Relaxed structures from a DFT study of Al(EtCp)(CH3) adsorbed on Al/Ir-terminated IrAl(110)

They can include metastable forms and reference structures, such as a clean host or a free molecule. Learned potentials proposed many of the starting structures, and made any amorphous part.

A slab (Al33C8H12Ir32), relaxed in rev-vdW-DF2 with the first 32 atoms held:
85
Lattice="10.4141 0 0 -3.4714 9.8185 0 0 0 25" pbc="T T F"
Ir 0.868 1.227 6
Al 3.471 1.227 6
Ir 6.075 1.227 6
Al 8.678 1.227 6
Al 0 3.682 6
Ir 2.603 3.682 6
Al 5.207 3.682 6
Ir 7.81 3.682 6
Ir -0.868 6.136 6
Al 1.736 6.136 6
Ir 4.339 6.136 6
Al 6.943 6.136 6
Al -1.736 8.591 6
Ir 0.868 8.591 6
Al 3.471 8.591 6
Ir 6.075 8.591 6
Al 0 0 8.126
Ir 2.603 0 8.126
Al 5.207 0 8.126
Ir 7.81 0 8.126
Ir -0.868 2.455 8.126
Al 1.736 2.455 8.126
Ir 4.339 2.455 8.126
Al 6.943 2.455 8.126
Al -1.736 4.909 8.126
Ir 0.868 4.909 8.126
Al 3.471 4.909 8.126
Ir 6.075 4.909 8.126
Ir -2.603 7.364 8.126
Al 0 7.364 8.126
Ir 2.603 7.364 8.126
Al 5.207 7.364 8.126
Ir 0.876 1.225 10.201
Al 3.48 1.232 10.241
Ir 6.077 1.226 10.195
Ir 2.57 3.698 10.224
Ir 7.816 3.679 10.197
Ir -0.842 6.116 10.238
Al 6.939 6.127 10.242
Ir 4.314 6.162 10.22
Ir 0.894 8.573 10.237
Ir 6.082 8.584 10.198
Al 8.678 1.224 10.252
Al -0.002 3.672 10.302
Al 5.212 3.68 10.275
Al 1.734 6.129 10.301
Al -1.734 8.592 10.298
Al 3.483 8.603 10.295
Ir 2.611 0.018 12.328
Ir 7.825 0.045 12.286
Ir 4.317 2.427 12.268
Ir 9.509 2.421 12.282
Ir 6.096 4.939 12.27
Ir 7.799 7.353 12.325
Al 3.548 4.856 12.386
Ir 2.608 7.321 12.411
Al 5.212 0.009 12.468
Al 10.404 -0.001 12.474
Al 1.71 2.416 12.484
Al 6.91 2.471 12.524
Ir 0.901 4.919 12.459
Al 8.674 4.908 12.459
Al 0 7.361 12.468
Al 5.24 7.411 12.488
Al -1.444 8.388 14.327
C 2.693 6.424 14.433
C 1.831 5.197 14.466
C 1.817 7.577 14.458
C 0.443 5.601 14.578
H -0.5 2.809 14.731
C 0.385 7.126 14.673
H 2.208 4.29 14.946
H 3.672 6.416 14.919
H 2.148 8.509 14.924
H -1.587 5.075 15.113
C -0.555 4.869 15.462
C -0.364 3.374 15.674
H 0.098 7.391 15.712
H 0.637 3.137 16.068
C -2.096 8.84 16.126
H -2.991 9.479 16.059
H 9.309 2.994 16.392
H -0.495 5.37 16.449
H -2.372 7.938 16.698
H -1.335 9.389 16.705

A slab (Al33C8H12Ir32), relaxed in rev-vdW-DF2 with the first 32 atoms held:
85
Lattice="10.4141 0 0 -3.4714 9.8185 0 0 0 25" pbc="T T F"
Ir 0.868 1.227 6
Al 3.471 1.227 6
Ir 6.075 1.227 6
Al 8.678 1.227 6
Al 0 3.682 6
Ir 2.603 3.682 6
Al 5.207 3.682 6
Ir 7.81 3.682 6
Ir -0.868 6.136 6
Al 1.736 6.136 6
Ir 4.339 6.136 6
Al 6.943 6.136 6
Al -1.736 8.591 6
Ir 0.868 8.591 6
Al 3.471 8.591 6
Ir 6.075 8.591 6
Al 0 0 8.126
Ir 2.603 0 8.126
Al 5.207 0 8.126
Ir 7.81 0 8.126
Ir -0.868 2.455 8.126
Al 1.736 2.455 8.126
Ir 4.339 2.455 8.126
Al 6.943 2.455 8.126
Al -1.736 4.909 8.126
Ir 0.868 4.909 8.126
Al 3.471 4.909 8.126
Ir 6.075 4.909 8.126
Ir -2.603 7.364 8.126
Al 0 7.364 8.126
Ir 2.603 7.364 8.126
Al 5.207 7.364 8.126
Ir 0.873 1.224 10.196
Ir 6.041 1.241 10.22
Al -0.001 3.671 10.236
Ir 2.63 3.661 10.235
Ir 7.787 3.71 10.22
Ir -0.862 6.131 10.197
Ir 4.367 6.119 10.237
Ir 0.876 8.588 10.201
Al 3.48 8.595 10.24
Ir 6.079 8.587 10.197
Al 3.466 1.213 10.305
Al 8.682 1.222 10.276
Al 5.212 3.681 10.297
Al 1.736 6.137 10.298
Al 6.954 6.147 10.305
Al -1.734 8.591 10.255
Ir -0.845 2.486 12.265
Ir 0.85 4.89 12.319
Ir -2.583 7.416 12.291
Ir 2.614 7.38 12.327
Ir -0.909 9.785 12.291
Ir 4.313 9.783 12.27
Al 7.018 2.394 12.377
Ir 4.388 2.469 12.428
Al 3.471 4.911 12.447
Ir 6.088 4.857 12.433
Al 10.383 0.02 12.534
Al 1.734 2.445 12.473
Al -1.704 4.965 12.48
Al -0.005 7.367 12.485
Al 5.219 7.368 12.473
Al 1.698 9.773 12.496
Al 2.018 5.912 14.322
C 5.273 2.729 14.45
C 3.888 3.15 14.477
C 6.149 3.961 14.489
C 5.253 5.103 14.47
C 3.815 4.656 14.664
H 5.613 1.81 14.935
H 5.573 6.035 14.947
H 3.129 2.523 14.951
H 8.105 3.175 15.01
H 7.921 4.92 15.218
C 7.399 3.955 15.347
H 3.53 4.864 15.717
H 0.44 6.99 16.039
C 1.345 6.366 16.114
H 1.081 5.459 16.683
H 2.092 6.928 16.699
C 7.062 3.747 16.829
H 6.578 2.774 17
H 6.383 4.532 17.195
H 7.977 3.778 17.437

A slab (Al33C8H12Ir32), relaxed in rev-vdW-DF2 with the first 32 atoms held:
85
Lattice="10.4141 0 0 -3.4714 9.8185 0 0 0 25" pbc="T T F"
Ir 0.868 1.227 6
Al 3.471 1.227 6
Ir 6.075 1.227 6
Al 8.678 1.227 6
Al 0 3.682 6
Ir 2.603 3.682 6
Al 5.207 3.682 6
Ir 7.81 3.682 6
Ir -0.868 6.136 6
Al 1.736 6.136 6
Ir 4.339 6.136 6
Al 6.943 6.136 6
Al -1.736 8.591 6
Ir 0.868 8.591 6
Al 3.471 8.591 6
Ir 6.075 8.591 6
Al 0 0 8.126
Ir 2.603 0 8.126
Al 5.207 0 8.126
Ir 7.81 0 8.126
Ir -0.868 2.455 8.126
Al 1.736 2.455 8.126
Ir 4.339 2.455 8.126
Al 6.943 2.455 8.126
Al -1.736 4.909 8.126
Ir 0.868 4.909 8.126
Al 3.471 4.909 8.126
Ir 6.075 4.909 8.126
Ir -2.603 7.364 8.126
Al 0 7.364 8.126
Ir 2.603 7.364 8.126
Al 5.207 7.364 8.126
Ir 0.893 1.208 10.236
Al 8.675 1.218 10.24
Ir 6.05 1.254 10.219
Ir 2.63 3.664 10.237
Ir 7.817 3.676 10.199
Ir -0.858 6.133 10.201
Al 1.744 6.14 10.242
Ir 4.342 6.134 10.197
Ir 0.834 8.606 10.222
Ir 6.079 8.588 10.195
Al 3.472 1.221 10.296
Al 0.001 3.683 10.3
Al 5.22 3.694 10.298
Al 6.944 6.135 10.252
Al -1.74 8.577 10.305
Al 3.476 8.588 10.275
Ir 7.831 0.031 12.268
Ir 9.533 2.442 12.325
Ir 0.876 4.925 12.33
Ir 6.093 4.959 12.287
Ir 2.579 7.334 12.268
Ir 7.767 7.327 12.286
Ir 2.64 0.015 12.441
Ir 4.344 2.412 12.411
Al 1.812 9.764 12.384
Al 1.736 2.45 12.467
Al 6.974 2.504 12.487
Al 3.478 4.918 12.47
Al 8.671 4.914 12.485
Al -0.038 7.321 12.492
Al 5.175 7.384 12.534
Al 6.937 9.812 12.457
Al 0.293 3.471 14.329
C 3.564 0.274 14.448
C 4.428 1.501 14.431
C 2.175 0.684 14.546
C 3.551 2.654 14.466
C 2.118 2.204 14.674
H 5.405 1.49 14.919
H 3.885 3.583 14.934
H 0.453 9.182 14.935
H 0.153 0.159 15.111
H -2.19 8.619 15.076
C -2.28 9.68 15.359
H 1.829 2.459 15.714
C -0.365 3.898 16.132
H -1.249 4.552 16.072
H -0.66 2.988 16.68
H 0.399 4.423 16.73
C 1.404 0.016 16.871
H 1.233 1.047 17.214
H -1.043 9.549 17.155
H -2.764 9.184 17.419
